Relaxed structures from a DFT study of interstitial H in amorphous In-Ga oxide (In:Ga = 2:1)

They can include metastable forms and reference structures, such as a clean host or a free molecule. Learned potentials proposed many of the starting structures, and made any amorphous part.

A periodic cell (Ga24HIn48O108, charge -1), relaxed in r2SCAN:
181
Lattice="13.109 0 0 0 13.109 0 0 0 13.109" pbc="T T T"
O 6.32 0.883 0.148
In 10.441 1.148 0.114
In 3.938 10.181 0.22
O 1.722 9.835 0.266
In 0.317 11.346 0.431
O 8.894 12.66 0.475
In 4.294 0.922 0.633
O 0.992 5.025 0.612
O 8.743 2.177 0.79
O 4.233 3.097 0.838
O 7.104 4.302 0.808
Ga 10.441 9.139 0.847
O 3.488 12.141 0.922
O 11.353 7.506 0.996
O 1.001 2.066 1.071
O 10.826 4.622 1.061
In 7.085 9.714 1.08
In 12.75 3.777 1.546
In 0.516 7.224 1.475
In 4.646 7.406 1.523
O 11.857 10.252 1.601
In 2.717 4.625 1.749
In 9.01 3.976 1.801
O 9.122 10.118 1.814
In 7.447 0.439 1.868
Ga 5.699 3.845 1.961
O 2.585 6.854 1.991
O 6.345 11.567 1.974
In 10.353 11.891 1.967
O 8.831 6.104 2.117
O 11.211 0.675 2.189
O 0.876 12.289 2.228
O 6.64 7.893 2.314
O 4.585 5.289 2.417
Ga 10.731 6.465 2.527
Ga 2.68 12.47 2.556
In 0.153 1.111 2.705
O 12.574 5.816 2.665
O 3.613 0.969 2.769
O 6.266 2.293 2.941
O 0.759 8.622 3.017
O 4.279 8.936 3.111
O 1.511 3.723 3.178
O 12.027 2.887 3.338
O 10.257 8.238 3.333
O 8.791 0.048 3.425
Ga 7.516 6.664 3.369
O 9.163 3.208 3.643
O 6.62 5.01 3.675
In 12.488 9.955 3.673
In 5.396 10.85 3.7
H 4.726 8.407 3.808
Ga 9.309 9.818 3.775
In 2.413 7.714 3.925
O 3.325 11.411 3.886
In 10.336 1.584 4.001
O 10.712 11.072 3.993
O 7.597 10.453 4.234
O 10.652 5.761 4.344
In 4.833 1.357 4.445
O 1.088 1.052 4.532
In 12.506 4.667 4.471
Ga 4.824 5.302 4.513
In 7.423 3.311 4.635
Ga 2.125 2.726 4.673
O 3.877 3.711 4.651
O 4.206 7.013 4.843
O 0.516 11.363 4.899
O 5.801 12.63 4.954
O 7.674 7.156 5.139
O 1.21 6.429 5.191
Ga 2.254 10.891 5.282
In 7.961 12.428 5.282
In 10.346 7.514 5.357
O 11.541 0.901 5.581
O 12.087 8.838 5.577
O 2.393 9.069 5.604
O 5.244 9.807 5.63
O 9.387 9.35 5.713
O 0.902 3.674 5.808
Ga 0.043 12.982 5.773
O 8.838 1.406 5.86
O 6.111 2.311 5.894
O 3.308 1.73 5.957
In 7.315 9.24 6.029
O 11.375 3.837 6.141
O 8.059 4.423 6.326
O 5.445 5.181 6.313
In 0.718 8.116 6.59
In 11.027 10.456 6.606
Ga 1.393 5.253 6.65
Ga 7.044 6.011 6.706
In 4.309 8.222 6.656
O 9.551 11.954 6.74
O 2.93 11.704 6.78
Ga 10.183 0.55 6.992
In 4.379 3.39 6.979
O 7.122 11.231 6.994
In 5.076 11.601 6.988
In 12.601 2.551 7.127
In 9.922 4.729 7.185
O 9.594 6.846 7.159
O 12.261 12.009 7.198
O 0.789 0.887 7.269
O 6.41 7.827 7.355
In 7.577 2.354 7.462
O 0.129 6.33 7.517
O 2.926 4.918 7.575
In 2.843 0.566 7.723
O 0.674 9.73 7.853
O 4.908 0.307 8.081
O 2.917 7.714 8.076
O 11.214 1.364 8.328
O 8.55 0.645 8.388
O 10.717 9.339 8.376
O 5.902 3.1 8.543
O 4.496 10.092 8.462
O 0.341 3.797 8.604
O 8.964 3.433 8.667
O 7.154 5.787 8.706
O 3.138 2.377 8.835
Ga 10.294 7.552 8.756
In 2.461 10.252 8.8
In 8.089 11.712 8.784
O 10.673 5.519 9.031
Ga 3.024 6.125 8.983
In 12.939 12.975 8.974
Ga 7.031 7.733 9.171
In 12.747 5.622 9.416
O 7.481 9.693 9.397
O 2.082 12.334 9.371
In 12.512 9.562 9.513
Ga 1.548 2.84 9.591
Ga 6.045 4.543 9.763
In 5.441 1.153 9.947
In 9.608 1.81 9.869
O 8.816 7.525 9.941
O 11.872 7.6 9.95
O 4.476 5.569 10.041
O 6.37 12.246 10.104
O 0.464 1.451 10.153
In 8.955 5.165 10.163
O 1.603 6.014 10.161
O 12.13 11.482 10.16
O 1.287 9.544 10.429
In 5.541 10.213 10.365
O 5.744 8.016 10.461
O 9.161 11.458 10.725
O 7.655 1.356 10.883
O 5.521 3.033 11.067
O 10.665 0.68 11.185
O 7.205 4.932 11.246
In 8.663 9.374 11.223
Ga 2.719 12.51 11.159
O 3.808 11.007 11.329
Ga 10.846 11.95 11.346
O 1.74 3.429 11.391
O 9.576 3.39 11.369
O 3.801 0.921 11.541
O 12.374 5.202 11.518
Ga 4.624 6.842 11.527
In 3.765 3.555 11.889
Ga 1.367 5.453 11.949
Ga 1.759 8.682 11.924
In 7.506 12.553 11.923
In 11.47 7.219 11.979
O 3.505 8.212 12.032
O 9.746 5.931 12.07
O 10.711 9.323 12.072
In 0.545 1.632 12.212
O 6.923 10.489 12.187
O 1.226 12.733 12.214
In 7.396 2.88 12.275
Ga 10.924 4.265 12.302
O 3.268 5.489 12.467
O 0.584 7.341 12.457
O 11.886 2.661 12.844
O 5.731 6.702 12.999
In 7.788 6.341 13.056
O 8.416 8.339 13.085
O 11.536 12.226 13.051

A periodic cell (Ga24HIn48O108, charge -1), relaxed in HSE06:
181
Lattice="13.109 0 0 0 13.109 0 0 0 13.109" pbc="T T T"
In 10.444 1.138 0.116
O 6.369 0.827 0.158
In 3.96 10.149 0.177
O 1.759 9.853 0.251
In 0.368 11.364 0.402
O 8.931 12.639 0.48
In 4.347 0.9 0.587
O 0.831 5.075 0.684
O 8.748 2.175 0.758
O 4.289 3.033 0.792
O 7.115 4.301 0.815
Ga 10.559 9.152 0.891
O 3.544 12.129 0.859
O 10.82 4.538 1.03
In 7.085 9.675 1.044
O 0.931 2.036 1.053
O 11.338 7.472 1.056
In 4.629 7.398 1.486
In 12.714 3.719 1.568
In 0.458 7.14 1.556
O 11.918 10.278 1.61
In 2.685 4.665 1.682
In 9.014 3.96 1.797
O 9.162 10.053 1.79
In 7.462 0.354 1.856
Ga 5.667 3.824 1.933
In 10.379 11.863 1.936
O 2.571 6.872 2.012
O 6.384 11.498 1.982
O 11.217 0.64 2.179
O 8.857 6.071 2.194
O 0.937 12.297 2.187
O 6.641 7.834 2.254
O 4.558 5.253 2.412
Ga 2.743 12.448 2.491
Ga 10.687 6.494 2.644
O 3.679 0.929 2.733
In 0.166 1.073 2.699
O 12.469 5.779 2.786
O 6.237 2.326 2.963
O 0.726 8.596 3.035
O 1.542 3.669 3.096
O 4.33 8.931 3.097
O 11.986 2.838 3.34
O 8.774 0.026 3.424
Ga 7.5 6.664 3.383
O 10.29 8.245 3.403
O 9.143 3.17 3.632
O 6.585 5.043 3.707
In 12.522 9.985 3.697
In 5.416 10.831 3.706
H 4.746 8.382 3.794
Ga 9.328 9.825 3.78
O 3.351 11.383 3.826
In 2.451 7.796 3.913
In 10.302 1.531 3.982
O 10.725 11.074 3.954
O 7.625 10.455 4.242
In 4.837 1.326 4.44
O 1.042 1.103 4.535
In 12.32 4.561 4.518
Ga 4.802 5.353 4.521
O 10.586 5.782 4.497
In 7.399 3.341 4.611
Ga 2.092 2.787 4.663
O 3.751 3.866 4.782
O 4.248 7.083 4.831
O 0.552 11.407 4.861
O 5.821 12.63 4.929
O 7.647 7.196 5.141
O 1.335 6.567 5.247
Ga 2.291 10.947 5.26
In 7.956 12.431 5.295
In 10.394 7.578 5.435
O 11.488 0.845 5.559
O 12.114 8.897 5.61
O 2.425 9.134 5.608
O 5.266 9.826 5.642
O 9.403 9.39 5.736
O 0.829 3.754 5.778
Ga 0.034 13.01 5.756
O 8.792 1.37 5.851
O 3.308 1.752 5.898
O 6.085 2.354 5.87
In 7.325 9.257 6.026
O 11.285 3.73 6.191
O 8.03 4.441 6.315
O 5.419 5.245 6.332
Ga 1.419 5.314 6.603
In 0.753 8.164 6.591
In 11.031 10.483 6.649
Ga 7.026 6.04 6.698
In 4.317 8.241 6.65
O 2.994 11.807 6.698
O 9.558 11.962 6.823
In 4.349 3.445 6.946
Ga 10.153 0.585 6.985
O 7.127 11.258 6.984
In 5.086 11.621 6.997
In 12.596 2.562 7.191
In 9.884 4.759 7.172
O 9.584 6.868 7.183
O 12.331 11.983 7.177
O 0.785 0.913 7.253
In 7.542 2.389 7.443
O 6.427 7.863 7.357
O 0.155 6.362 7.521
O 2.888 4.941 7.618
In 2.86 0.592 7.682
O 0.75 9.71 7.915
O 4.915 0.328 8.089
O 3.004 7.743 8.144
O 11.197 1.35 8.322
O 8.511 0.691 8.382
O 10.78 9.306 8.367
O 5.872 3.142 8.521
O 4.508 10.139 8.467
O 8.94 3.455 8.647
O 0.301 3.79 8.652
O 7.136 5.816 8.714
O 3.094 2.385 8.785
Ga 10.313 7.542 8.781
In 8.126 11.735 8.758
In 2.507 10.187 8.922
In 13.005 12.925 8.942
O 10.677 5.525 9.018
Ga 2.997 6.138 9.025
Ga 7.081 7.768 9.143
O 2.104 12.307 9.342
In 12.755 5.64 9.411
O 7.532 9.719 9.375
In 12.537 9.537 9.525
Ga 1.53 2.817 9.593
In 9.594 1.828 9.841
Ga 6.033 4.558 9.761
In 5.468 1.158 9.941
O 8.831 7.534 9.942
O 11.869 7.593 9.994
O 0.452 1.411 10.131
O 4.457 5.592 10.116
O 12.13 11.47 10.124
O 6.423 12.265 10.078
In 8.964 5.169 10.157
O 1.591 5.991 10.215
In 5.602 10.278 10.334
O 5.815 8.092 10.443
O 1.264 9.523 10.49
O 9.19 11.439 10.711
O 7.631 1.374 10.88
O 5.506 3.049 11.056
Ga 2.756 12.496 11.125
O 10.579 0.678 11.188
O 7.217 4.92 11.232
In 8.659 9.375 11.231
O 9.575 3.394 11.326
O 3.808 10.955 11.265
Ga 10.865 11.975 11.31
O 1.743 3.366 11.393
Ga 4.724 6.959 11.443
O 3.873 0.864 11.496
O 12.366 5.184 11.507
In 3.765 3.576 11.892
In 7.559 12.564 11.897
Ga 1.283 5.419 12.003
In 11.445 7.182 12.02
O 3.451 8.122 11.964
Ga 1.723 8.633 11.974
O 9.733 5.907 12.078
O 10.676 9.252 12.126
In 0.541 1.609 12.188
O 6.949 10.537 12.173
O 1.274 12.74 12.188
In 7.406 2.887 12.267
Ga 10.925 4.226 12.286
O 0.529 7.338 12.524
O 3.103 5.343 12.663
O 11.88 2.616 12.791
In 7.733 6.302 13.022
O 5.657 6.596 12.966
O 8.246 8.287 12.99
O 11.579 12.211 13.007

A periodic cell (Ga24In48O108), relaxed in r2SCAN:
180
Lattice="13.109 0 0 0 13.109 0 0 0 13.109" pbc="T T T"
O 5.756 6.703 0.003
In 10.516 1.127 0.056
O 6.318 0.78 0.289
O 1.648 9.889 0.333
In 0.315 11.444 0.49
O 8.889 12.742 0.548
In 4.27 0.901 0.638
O 1.015 4.924 0.564
In 3.792 10.272 0.612
O 8.835 2.275 0.661
O 4.205 3.057 0.764
O 7.097 4.255 0.777
Ga 10.57 9.176 0.856
O 10.824 4.639 0.972
O 11.389 7.499 0.989
O 0.985 2.075 1.086
In 7.215 9.489 1.066
O 3.316 12.252 1.063
In 12.687 3.766 1.495
In 0.522 7.152 1.466
O 11.889 10.304 1.619
O 5.719 10.787 1.634
In 4.59 7.199 1.666
In 9.036 4.053 1.759
In 2.64 4.461 1.813
O 9.161 10.091 1.757
In 7.669 0.908 1.872
Ga 5.674 3.756 1.876
O 2.508 6.634 2.037
In 10.327 11.924 1.98
O 8.825 6.131 2.123
O 11.189 0.713 2.181
O 0.815 12.332 2.33
O 4.544 5.105 2.431
O 6.545 7.902 2.42
O 3.859 9.027 2.45
Ga 10.744 6.49 2.54
O 12.56 5.746 2.626
Ga 2.607 12.585 2.743
In 0.127 1.175 2.757
O 3.591 1.062 2.88
O 6.262 2.294 2.929
O 0.666 8.555 3.008
O 11.982 2.916 3.332
O 1.483 3.592 3.259
O 10.272 8.238 3.317
O 8.762 0.048 3.413
Ga 7.5 6.666 3.383
O 9.026 3.021 3.463
In 5.23 10.409 3.625
O 6.613 5.031 3.707
Ga 9.311 9.81 3.747
In 12.486 9.971 3.676
In 2.439 7.816 3.79
O 3.312 11.384 3.932
In 10.356 1.593 4.047
O 10.691 11.079 3.953
O 7.555 10.403 4.114
O 10.669 5.751 4.337
In 4.879 1.209 4.518
In 12.565 4.664 4.473
Ga 4.82 5.299 4.488
O 4.274 7.056 4.499
O 1.111 0.976 4.559
In 7.434 3.338 4.637
Ga 2.152 2.643 4.749
O 3.805 3.814 4.863
O 5.802 12.487 4.927
O 0.514 11.307 4.959
O 1.253 6.386 5.141
O 7.754 7.182 5.129
In 7.929 12.352 5.219
In 10.289 7.503 5.347
Ga 2.253 10.832 5.329
O 11.579 0.892 5.591
O 12.044 8.835 5.56
O 2.406 9.002 5.554
O 5.221 9.659 5.618
O 9.381 9.374 5.682
Ga 0.054 12.941 5.816
O 8.861 1.493 5.857
O 6.095 2.349 5.865
O 0.921 3.625 5.856
O 3.344 1.653 5.97
In 7.325 9.242 5.999
O 11.386 3.803 6.113
O 8.038 4.46 6.309
O 5.374 5.508 6.343
In 4.425 7.841 6.462
In 0.688 8.086 6.473
Ga 1.434 5.238 6.623
In 11.007 10.457 6.618
O 9.567 11.989 6.562
Ga 7.114 6.069 6.724
O 2.959 11.623 6.822
Ga 10.165 0.553 6.966
In 4.347 3.413 6.981
O 7.152 11.181 7.006
In 5.096 11.508 6.996
In 12.609 2.524 7.147
In 9.933 4.696 7.156
O 9.566 6.826 7.16
O 12.265 11.976 7.245
O 0.823 0.843 7.303
O 6.496 7.863 7.377
In 7.545 2.315 7.457
O 0.183 6.329 7.494
O 2.932 4.928 7.616
In 2.888 0.497 7.763
O 0.74 9.637 7.833
O 4.983 0.282 8.07
O 3.134 7.734 8.061
O 11.201 1.342 8.311
O 8.523 0.592 8.368
O 10.774 9.325 8.376
O 5.89 3.17 8.479
O 8.947 3.408 8.629
O 0.343 3.779 8.621
O 4.582 10.233 8.648
O 7.165 5.812 8.726
Ga 10.306 7.553 8.741
In 2.55 10.12 8.73
O 3.175 2.345 8.816
In 7.963 11.717 8.874
O 10.703 5.511 8.989
Ga 3.073 6.158 9
In 12.991 12.929 9.012
Ga 7.003 7.781 9.211
In 12.783 5.629 9.389
O 2.146 12.242 9.415
In 12.619 9.506 9.51
O 7.44 9.696 9.482
Ga 1.586 2.83 9.566
Ga 6.043 4.574 9.72
In 9.615 1.77 9.833
O 8.823 7.538 9.925
O 11.889 7.587 9.949
In 5.396 1.102 9.984
O 0.515 1.436 10.145
In 8.963 5.179 10.091
O 4.485 5.553 10.099
O 1.634 6.048 10.148
O 12.213 11.409 10.204
O 6.337 12.245 10.239
O 1.446 9.394 10.415
O 5.696 7.999 10.53
In 5.513 10.213 10.554
O 9.164 11.453 10.749
O 7.688 1.305 10.921
O 5.55 3.01 11.031
O 10.718 0.65 11.127
O 7.219 4.942 11.227
In 8.706 9.366 11.225
Ga 2.744 12.415 11.211
O 9.595 3.391 11.277
Ga 10.873 11.917 11.314
O 1.812 3.442 11.357
O 12.409 5.224 11.498
O 3.827 0.843 11.555
O 3.848 10.972 11.644
Ga 4.617 6.892 11.66
In 3.822 3.673 11.833
Ga 1.38 5.496 11.938
O 9.768 5.907 12.003
In 11.489 7.211 11.973
Ga 1.875 8.734 12.03
In 7.491 12.524 12.044
O 10.739 9.314 12.083
In 0.628 1.668 12.198
In 7.467 2.932 12.16
Ga 10.942 4.259 12.218
O 6.994 10.422 12.24
O 1.225 12.746 12.215
O 3.292 5.588 12.441
O 0.67 7.347 12.467
O 3.635 8.305 12.478
O 11.915 2.667 12.772
In 7.79 6.27 12.968
O 8.441 8.222 13.027
O 11.502 12.22 13.047
